Relaxed crystal structures

Sm3InN (Pm-3m), relaxed in PBE:
{"group": "Pm-3m", "cell": {"a": 4.955}, "sites": [["Sm", "3c", 0, 0.5, 0.5], ["In", "1a", 0, 0, 0], ["N", "1b", 0.5, 0.5, 0.5]]}

Sm3B2N4 (Immm), relaxed in PBE:
{"group": "Immm", "cell": {"a": 3.489, "b": 6.231, "c": 10.719}, "sites": [["Sm", "2a", 0, 0, 0], ["Sm", "4j", 0, 0.5, 0.2017], ["B", "4h", 0.5, 0.3565, 0], ["N", "8l", 0.5, 0.2423, 0.1202]]}

SmTiSi (P4/nmm), relaxed in PBE:
{"group": "P4/nmm", "origin": 2, "cell": {"a": 4.091, "c": 7.695}, "sites": [["Sm", "2c", 0.25, 0.25, 0.6544], ["Ti", "2a", 0.75, 0.25, 0], ["Si", "2c", 0.25, 0.25, 0.2263]]}

SmScSi (P4/nmm), relaxed in PBE:
{"group": "P4/nmm", "origin": 2, "cell": {"a": 4.273, "c": 7.8}, "sites": [["Sm", "2c", 0.25, 0.25, 0.6455], ["Sc", "2a", 0.75, 0.25, 0], ["Si", "2c", 0.25, 0.25, 0.2422]]}

Sm2CrN3 (Immm), relaxed in PBE:
{"group": "Immm", "cell": {"a": 3.722, "b": 3.481, "c": 12.798}, "sites": [["Sm", "4i", 0, 0, 0.349], ["Cr", "2a", 0, 0, 0], ["N", "4i", 0, 0, 0.1609], ["N", "2b", 0.5, 0, 0]]}

Sm2CrN3 (Immm), no spin, relaxed in PBE:
{"group": "Immm", "cell": {"a": 3.751, "b": 3.494, "c": 12.473}, "sites": [["Sm", "4i", 0, 0, 0.3535], ["Cr", "2a", 0, 0, 0], ["N", "4i", 0, 0, 0.157], ["N", "2b", 0.5, 0, 0]]}

Sm2MnN3 (Immm), relaxed in PBE:
{"group": "Immm", "cell": {"a": 3.736, "b": 3.502, "c": 12.576}, "sites": [["Sm", "4i", 0, 0, 0.3511], ["Mn", "2a", 0, 0, 0], ["N", "4i", 0, 0, 0.16], ["N", "2b", 0.5, 0, 0]]}

Sm2ZrN3 (P-3m1), relaxed in PBE:
{"group": "P-3m1", "cell": {"a": 3.435, "c": 8.578}, "sites": [["Zr", "1a", 0, 0, 0], ["Sm", "2d", "2/3", "1/3", 0.3293], ["N", "2d", "1/3", "2/3", 0.1421], ["N", "1b", 0, 0, 0.5]]}

Sm2TiN3 (P-3m1), relaxed in PBE:
{"group": "P-3m1", "cell": {"a": 3.366, "c": 8.377}, "sites": [["Ti", "1a", 0, 0, 0], ["Sm", "2d", "2/3", "1/3", 0.3213], ["N", "2d", "1/3", "2/3", 0.1342], ["N", "1b", 0, 0, 0.5]]}

Sm2NbN3 (P-3m1), relaxed in PBE:
{"group": "P-3m1", "cell": {"a": 3.392, "c": 8.402}, "sites": [["Nb", "1a", 0, 0, 0], ["Sm", "2d", "2/3", "1/3", 0.3227], ["N", "2d", "1/3", "2/3", 0.1354], ["N", "1b", 0, 0, 0.5]]}

Sm3B4N (R-3m), relaxed in PBE:
{"group": "R-3m", "cell": {"a": 3.399, "c": 33.056}, "sites": [["Sm", "3a", 0, 0, 0], ["Sm", "6c", 0, 0, 0.1219], ["B", "6c", 0, 0, 0.3934], ["B", "6c", 0, 0, 0.2733], ["N", "3b", 0, 0, 0.5]]}

Sm2ScN3 (P-3m1), relaxed in PBE:
{"group": "P-3m1", "cell": {"a": 3.462, "c": 8.478}, "sites": [["Sc", "1a", 0, 0, 0], ["Sm", "2d", "2/3", "1/3", 0.3238], ["N", "2d", "1/3", "2/3", 0.1487], ["N", "1b", 0, 0, 0.5]]}

Sm2ZrN3 (C2/m), relaxed in PBE:
{"group": "C2/m", "cell": {"a": 5.977, "b": 10.33, "c": 6.018, "beta": 109.32}, "sites": [["Zr", "4g", 0, 0.1662, 0], ["Sm", "2b", 0, 0.5, 0], ["Sm", "2c", 0, 0, 0.5], ["Sm", "4h", 0, 0.6663, 0.5], ["N", "4i", 0.2226, 0, 0.2249], ["N", "8j", 0.2526, 0.3243, 0.2294]]}

Sm2MgSi2 (P4/mbm), relaxed in PBE:
{"group": "P4/mbm", "cell": {"a": 7.31, "c": 4.294}, "sites": [["Sm", "4h", 0.1794, 0.6794, 0.5], ["Mg", "2a", 0, 0, 0], ["Si", "4g", 0.3839, 0.8839, 0]]}
